Relaxed structures from a DFT study of SiH4 adsorbed on chlorinated rutile TiO2(110), with 2.6 terminal Cl and 2.6 bridging Cl per nm²

They can include metastable forms and reference structures, such as a clean host or a free molecule. Learned potentials proposed many of the starting structures, and made any amorphous part.

A slab (Cl6H16O75SiTi36), relaxed in r2SCAN+rVV10 with the first 54 atoms held:
134
Lattice="10.9719 0 0 3.3121 10.4601 0 0 0 28" pbc="T T F"
H 0.694 0.504 5
H 3.074 2.247 5
H 5.455 3.991 5
H 7.835 5.734 5
H 10.216 7.477 5
H 12.597 9.221 5
H 6.2 1.511 5.433
O 2.484 1.582 5.391
O 4.865 3.325 5.391
H 8.581 3.255 5.433
H 10.962 4.998 5.433
O 7.245 5.068 5.391
H 2.371 6.741 5.433
O 9.626 6.812 5.391
H 4.751 8.485 5.433
O 12.007 8.555 5.391
H 7.132 10.228 5.433
O 3.415 10.299 5.391
O 6.676 0.872 6.001
O 9.057 2.615 6.001
O 11.438 4.358 6.001
O 2.846 6.102 6.001
O 5.227 7.845 6.001
O 7.608 9.588 6.001
Ti 0 0 7.27
Ti 5.486 0 7.27
O 9.032 0.152 7.27
O 4.321 1.591 7.27
Ti 2.381 1.743 7.27
Ti 7.867 1.743 7.27
O 11.413 1.895 7.27
O 6.701 3.335 7.27
Ti 4.761 3.487 7.27
Ti 10.247 3.487 7.27
O 2.821 3.639 7.27
O 9.082 5.078 7.27
Ti 1.656 5.23 7.27
Ti 7.142 5.23 7.27
O 5.202 5.382 7.27
O 11.463 6.821 7.27
Ti 4.037 6.973 7.27
Ti 9.523 6.973 7.27
O 7.583 7.125 7.27
O 2.871 8.565 7.27
Ti 6.417 8.717 7.27
Ti 11.903 8.717 7.27
O 9.963 8.869 7.27
O 5.252 10.308 7.27
O 6.676 0.872 8.538
O 9.057 2.615 8.538
O 11.438 4.358 8.538
O 2.846 6.102 8.538
O 5.227 7.845 8.538
O 7.608 9.588 8.538
O 0.03 0.002 9.269
O 2.415 1.744 9.301
O 4.763 3.457 9.296
O 7.162 5.218 9.277
O 9.547 6.971 9.287
O 11.91 8.704 9.276
Ti 5.909 4.31 10.445
Ti 13.108 9.573 10.367
O 8.629 0.71 10.531
Ti 1.293 0.925 10.494
O 10.999 2.453 10.539
Ti 9.071 2.623 10.549
O 7.138 2.752 10.544
O 2.417 4.203 10.544
O 9.504 4.489 10.54
O 4.801 5.947 10.527
Ti 8.362 6.119 10.481
O 11.895 6.247 10.534
O 7.18 7.688 10.531
O 3.298 7.992 10.531
O 9.566 9.438 10.545
Ti 7.61 9.59 10.528
O 5.688 9.732 10.54
Ti 6.697 0.85 10.57
O 4.764 1.009 10.571
Ti 11.464 4.346 10.596
Ti 2.858 6.096 10.555
Ti 5.236 7.833 10.649
Ti 10.673 7.782 10.614
Ti 3.601 2.621 10.732
O 2.383 1.722 11.847
O 4.801 3.5 11.837
O 7.167 5.218 11.775
O 9.531 6.959 11.813
O 11.927 8.72 11.806
O 3.309 10.443 11.778
O 11.461 4.365 12.503
O 2.856 6.098 12.499
O 5.232 7.841 12.542
O 7.61 9.569 12.507
O 6.712 0.877 12.579
O 9.063 2.597 12.566
Ti 7.163 5.228 13.545
Ti 3.327 10.45 13.548
Ti 11.893 8.727 13.619
Ti 7.889 1.76 13.687
O 11.409 1.863 13.824
O 6.75 3.347 13.849
O 9.081 5.077 13.844
O 5.262 5.396 13.796
Ti 3.943 6.895 13.805
O 7.582 7.085 13.837
Ti 6.475 8.74 13.815
O 9.991 8.862 13.838
O 5.219 10.274 13.824
O 9.055 0.145 13.853
O 4.342 1.601 13.877
O 2.854 3.601 13.871
Ti 10.4 3.579 13.859
O 11.473 6.86 13.873
O 2.872 8.581 13.85
Ti 8.688 10.402 13.88
Ti 2.374 1.729 14.043
Ti 4.783 3.511 14.029
Ti 1.695 5.235 13.965
Ti 9.537 6.961 14.055
O 11.475 4.369 15.035
O 2.873 6.103 15.021
O 7.587 9.564 14.998
Cl 9.114 2.644 15.648
Cl 6.676 0.789 15.655
Cl 5.252 7.813 15.665
H 11.922 8.713 15.808
Cl 2.255 1.605 16.25
Cl 4.89 3.69 16.236
Cl 9.481 6.968 16.273
H 13.837 10.122 16.262
Si 12.861 9.186 16.878
H 2.569 7.997 17.425
H 12.039 9.889 17.883

A slab (Cl6H16O75SiTi36), relaxed in r2SCAN+rVV10 with the first 54 atoms held:
134
Lattice="10.9719 0 0 3.3121 10.4601 0 0 0 28" pbc="T T F"
H 0.694 0.504 5
H 3.074 2.247 5
H 5.455 3.991 5
H 7.835 5.734 5
H 10.216 7.477 5
H 12.597 9.221 5
H 6.2 1.511 5.433
O 2.484 1.582 5.391
O 4.865 3.325 5.391
H 8.581 3.255 5.433
H 10.962 4.998 5.433
O 7.245 5.068 5.391
H 2.371 6.741 5.433
O 9.626 6.812 5.391
H 4.751 8.485 5.433
O 12.007 8.555 5.391
H 7.132 10.228 5.433
O 3.415 10.299 5.391
O 6.676 0.872 6.001
O 9.057 2.615 6.001
O 11.438 4.358 6.001
O 2.846 6.102 6.001
O 5.227 7.845 6.001
O 7.608 9.588 6.001
Ti 0 0 7.27
Ti 5.486 0 7.27
O 9.032 0.152 7.27
O 4.321 1.591 7.27
Ti 2.381 1.743 7.27
Ti 7.867 1.743 7.27
O 11.413 1.895 7.27
O 6.701 3.335 7.27
Ti 4.761 3.487 7.27
Ti 10.247 3.487 7.27
O 2.821 3.639 7.27
O 9.082 5.078 7.27
Ti 1.656 5.23 7.27
Ti 7.142 5.23 7.27
O 5.202 5.382 7.27
O 11.463 6.821 7.27
Ti 4.037 6.973 7.27
Ti 9.523 6.973 7.27
O 7.583 7.125 7.27
O 2.871 8.565 7.27
Ti 6.417 8.717 7.27
Ti 11.903 8.717 7.27
O 9.963 8.869 7.27
O 5.252 10.308 7.27
O 6.676 0.872 8.538
O 9.057 2.615 8.538
O 11.438 4.358 8.538
O 2.846 6.102 8.538
O 5.227 7.845 8.538
O 7.608 9.588 8.538
O 0.03 0.002 9.269
O 2.415 1.744 9.301
O 4.763 3.457 9.296
O 7.162 5.218 9.277
O 9.547 6.971 9.287
O 11.91 8.704 9.276
Ti 5.909 4.31 10.445
Ti 13.108 9.573 10.367
O 8.629 0.71 10.531
Ti 1.292 0.926 10.495
O 10.999 2.453 10.539
Ti 9.07 2.623 10.549
O 7.138 2.752 10.544
O 2.417 4.203 10.543
O 9.504 4.489 10.54
O 4.801 5.947 10.527
Ti 8.361 6.119 10.481
O 11.895 6.247 10.534
O 7.18 7.688 10.531
O 3.298 7.992 10.531
O 9.566 9.438 10.545
Ti 7.61 9.591 10.528
O 5.688 9.732 10.54
Ti 6.697 0.849 10.57
O 4.764 1.009 10.571
Ti 11.464 4.346 10.595
Ti 2.858 6.096 10.555
Ti 5.236 7.833 10.649
Ti 10.672 7.782 10.613
Ti 3.601 2.62 10.732
O 2.383 1.722 11.848
O 4.801 3.501 11.837
O 7.167 5.218 11.775
O 9.531 6.959 11.813
O 11.927 8.721 11.806
O 3.309 10.444 11.778
O 11.462 4.365 12.504
O 2.856 6.097 12.498
O 5.232 7.841 12.542
O 7.61 9.569 12.507
O 6.712 0.876 12.579
O 9.063 2.596 12.567
Ti 7.162 5.228 13.545
Ti 3.326 10.451 13.548
Ti 11.892 8.727 13.619
Ti 7.888 1.761 13.687
O 11.409 1.863 13.825
O 6.75 3.347 13.85
O 9.08 5.076 13.844
O 5.262 5.396 13.796
Ti 3.942 6.896 13.805
O 7.582 7.085 13.836
O 2.872 8.58 13.847
Ti 6.475 8.74 13.816
O 9.991 8.861 13.838
O 5.219 10.274 13.824
O 9.055 0.144 13.854
O 4.342 1.601 13.877
O 2.854 3.601 13.871
Ti 10.4 3.579 13.859
O 11.473 6.86 13.873
Ti 8.688 10.403 13.88
Ti 2.374 1.728 14.043
Ti 4.781 3.513 14.029
Ti 1.694 5.236 13.964
Ti 9.537 6.96 14.055
O 11.475 4.369 15.035
O 2.873 6.104 15.02
O 7.587 9.564 14.997
Cl 9.114 2.643 15.648
Cl 6.676 0.789 15.654
Cl 5.252 7.812 15.665
H 11.934 8.708 15.811
Cl 2.256 1.605 16.25
Cl 4.891 3.69 16.237
Cl 9.48 6.968 16.273
H 13.855 10.113 16.252
Si 12.872 9.189 16.877
H 2.573 8.003 17.439
H 12.054 9.909 17.872

A slab (Cl6H16O75SiTi36), relaxed in r2SCAN+rVV10 with the first 54 atoms held:
134
Lattice="10.9719 0 0 3.3121 10.4601 0 0 0 28" pbc="T T F"
H 0.694 0.504 5
H 3.074 2.247 5
H 5.455 3.991 5
H 7.835 5.734 5
H 10.216 7.477 5
H 12.597 9.221 5
H 6.2 1.511 5.433
O 2.484 1.582 5.391
O 4.865 3.325 5.391
H 8.581 3.255 5.433
H 10.962 4.998 5.433
O 7.245 5.068 5.391
H 2.371 6.741 5.433
O 9.626 6.812 5.391
H 4.751 8.485 5.433
O 12.007 8.555 5.391
H 7.132 10.228 5.433
O 3.415 10.299 5.391
O 6.676 0.872 6.001
O 9.057 2.615 6.001
O 11.438 4.358 6.001
O 2.846 6.102 6.001
O 5.227 7.845 6.001
O 7.608 9.588 6.001
Ti 0 0 7.27
Ti 5.486 0 7.27
O 9.032 0.152 7.27
O 4.321 1.591 7.27
Ti 2.381 1.743 7.27
Ti 7.867 1.743 7.27
O 11.413 1.895 7.27
O 6.701 3.335 7.27
Ti 4.761 3.487 7.27
Ti 10.247 3.487 7.27
O 2.821 3.639 7.27
O 9.082 5.078 7.27
Ti 1.656 5.23 7.27
Ti 7.142 5.23 7.27
O 5.202 5.382 7.27
O 11.463 6.821 7.27
Ti 4.037 6.973 7.27
Ti 9.523 6.973 7.27
O 7.583 7.125 7.27
O 2.871 8.565 7.27
Ti 6.417 8.717 7.27
Ti 11.903 8.717 7.27
O 9.963 8.869 7.27
O 5.252 10.308 7.27
O 6.676 0.872 8.538
O 9.057 2.615 8.538
O 11.438 4.358 8.538
O 2.846 6.102 8.538
O 5.227 7.845 8.538
O 7.608 9.588 8.538
O 2.426 1.737 9.316
O 4.779 3.457 9.322
O 7.163 5.212 9.313
O 9.549 6.972 9.318
O 11.9 8.692 9.309
O 3.339 10.447 9.292
Ti 1.252 0.89 10.422
Ti 13.08 9.555 10.402
O 8.624 0.703 10.549
Ti 6.697 0.854 10.485
O 11.012 2.444 10.544
Ti 9.078 2.614 10.506
O 2.421 4.193 10.536
Ti 5.945 4.33 10.495
Ti 11.469 4.341 10.548
Ti 2.846 6.094 10.525
Ti 8.378 6.107 10.498
O 11.895 6.244 10.55
Ti 5.238 7.824 10.517
Ti 7.616 9.581 10.478
O 4.756 1.004 10.592
Ti 3.658 2.655 10.638
O 7.14 2.747 10.582
O 9.507 4.484 10.567
O 4.809 5.95 10.552
O 7.176 7.688 10.55
Ti 10.663 7.78 10.624
O 3.303 7.994 10.558
O 9.562 9.436 10.573
O 5.688 9.734 10.564
O -0.001 0 11.808
O 7.164 5.221 11.821
O 11.928 8.724 11.847
O 2.385 1.728 11.866
O 4.785 3.491 11.866
O 9.528 6.956 11.86
O 11.476 4.346 12.53
O 2.848 6.072 12.516
O 6.697 0.858 12.649
O 9.097 2.575 12.606
O 5.249 7.842 12.595
O 7.628 9.548 12.595
Ti 7.166 5.218 13.586
Ti 11.911 8.719 13.643
Ti 3.329 10.448 13.565
Ti 2.41 1.714 13.681
Ti 7.928 1.779 13.724
Ti 6.409 8.668 13.735
Ti 10.419 3.574 13.845
O 5.257 5.373 13.837
Ti 3.913 6.864 13.791
O 5.242 10.267 13.828
Ti 8.782 10.422 13.788
O 9.074 0.132 13.908
O 4.349 1.573 13.89
O 11.458 1.848 13.91
O 6.751 3.338 13.88
O 2.845 3.567 13.919
O 9.078 5.068 13.866
O 11.476 6.862 13.908
O 7.581 7.095 13.881
O 2.872 8.578 13.881
O 9.976 8.859 13.877
Ti 4.78 3.506 14.035
Ti 1.68 5.221 13.988
Ti 9.543 6.943 14.038
O 2.87 6.091 15.04
O 11.47 4.361 15.062
O 7.537 9.661 15.197
Cl 6.73 0.755 15.65
Cl 9.115 2.644 15.673
Cl 5.234 7.792 15.656
H 12.305 8.414 15.991
H 11.796 8.966 16.039
Cl 4.857 3.609 16.267
Cl 9.449 6.973 16.284
Cl 2.319 1.209 16.468
Si 7.114 10.19 16.695
H 4.895 0.409 17.391
H 6.516 9.139 17.522

A slab (Cl6H16O75SiTi36, net moment 2 μB), relaxed in r2SCAN+rVV10 with the first 54 atoms held:
134
Lattice="10.9719 0 0 3.3121 10.4601 0 0 0 28" pbc="T T F"
H 0.694 0.504 5
H 3.074 2.247 5
H 5.455 3.991 5
H 7.835 5.734 5
H 10.216 7.477 5
H 12.597 9.221 5
H 6.2 1.511 5.433
O 2.484 1.582 5.391
O 4.865 3.325 5.391
H 8.581 3.255 5.433
H 10.962 4.998 5.433
O 7.245 5.068 5.391
H 2.371 6.741 5.433
O 9.626 6.812 5.391
H 4.751 8.485 5.433
O 12.007 8.555 5.391
H 7.132 10.228 5.433
O 3.415 10.299 5.391
O 6.676 0.872 6.001
O 9.057 2.615 6.001
O 11.438 4.358 6.001
O 2.846 6.102 6.001
O 5.227 7.845 6.001
O 7.608 9.588 6.001
Ti 0 0 7.27
Ti 5.486 0 7.27
O 9.032 0.152 7.27
O 4.321 1.591 7.27
Ti 2.381 1.743 7.27
Ti 7.867 1.743 7.27
O 11.413 1.895 7.27
O 6.701 3.335 7.27
Ti 4.761 3.487 7.27
Ti 10.247 3.487 7.27
O 2.821 3.639 7.27
O 9.082 5.078 7.27
Ti 1.656 5.23 7.27
Ti 7.142 5.23 7.27
O 5.202 5.382 7.27
O 11.463 6.821 7.27
Ti 4.037 6.973 7.27
Ti 9.523 6.973 7.27
O 7.583 7.125 7.27
O 2.871 8.565 7.27
Ti 6.417 8.717 7.27
Ti 11.903 8.717 7.27
O 9.963 8.869 7.27
O 5.252 10.308 7.27
O 6.676 0.872 8.538
O 9.057 2.615 8.538
O 11.438 4.358 8.538
O 2.846 6.102 8.538
O 5.227 7.845 8.538
O 7.608 9.588 8.538
O 2.422 1.739 9.314
O 4.778 3.461 9.32
O 7.161 5.217 9.311
O 9.543 6.975 9.316
O 11.899 8.7 9.307
O 3.336 10.453 9.29
Ti 1.251 0.892 10.422
Ti 13.078 9.558 10.403
Ti 6.693 0.857 10.474
O 11.013 2.444 10.547
Ti 9.074 2.614 10.502
O 2.422 4.193 10.54
Ti 5.943 4.334 10.496
Ti 11.466 4.341 10.549
Ti 2.844 6.099 10.526
Ti 8.375 6.109 10.5
O 11.89 6.25 10.55
Ti 5.239 7.828 10.512
Ti 7.617 9.584 10.467
O 8.626 0.705 10.556
O 4.752 1.009 10.594
Ti 3.657 2.66 10.638
O 7.138 2.754 10.583
O 9.505 4.491 10.567
O 4.807 5.95 10.555
O 7.174 7.686 10.556
Ti 10.659 7.782 10.622
O 3.297 7.999 10.558
O 9.562 9.436 10.577
O 5.682 9.738 10.566
O 10.971 0.002 11.809
O 7.162 5.223 11.823
O 11.926 8.725 11.848
O 2.386 1.73 11.867
O 4.783 3.492 11.865
O 9.529 6.959 11.86
O 11.472 4.351 12.531
O 2.843 6.079 12.518
O 9.092 2.582 12.609
O 5.244 7.847 12.598
O 7.623 9.554 12.595
O 6.692 0.864 12.65
Ti 7.162 5.222 13.587
Ti 11.907 8.724 13.641
Ti 3.327 10.451 13.565
Ti 2.408 1.718 13.681
Ti 7.922 1.78 13.724
Ti 6.409 8.673 13.734
Ti 10.416 3.575 13.843
O 5.253 5.376 13.838
Ti 3.91 6.87 13.79
O 5.238 10.272 13.831
Ti 8.779 10.425 13.789
O 9.07 0.136 13.909
O 4.345 1.578 13.894
O 11.455 1.852 13.909
O 6.747 3.343 13.884
O 2.843 3.571 13.919
O 9.074 5.074 13.869
O 11.472 6.867 13.913
O 7.578 7.1 13.881
O 2.868 8.582 13.883
O 9.973 8.864 13.88
Ti 4.777 3.51 14.04
Ti 1.678 5.225 13.991
Ti 9.54 6.945 14.043
O 2.867 6.096 15.041
O 11.466 4.366 15.062
O 7.531 9.666 15.2
Cl 6.728 0.759 15.652
Cl 9.113 2.65 15.674
Cl 5.231 7.795 15.656
H 12.314 8.425 15.996
H 11.797 8.969 16.046
Cl 4.851 3.615 16.271
Cl 9.445 6.978 16.287
Cl 2.313 1.218 16.468
Si 7.107 10.197 16.696
H 4.888 0.417 17.392
H 6.507 9.149 17.524
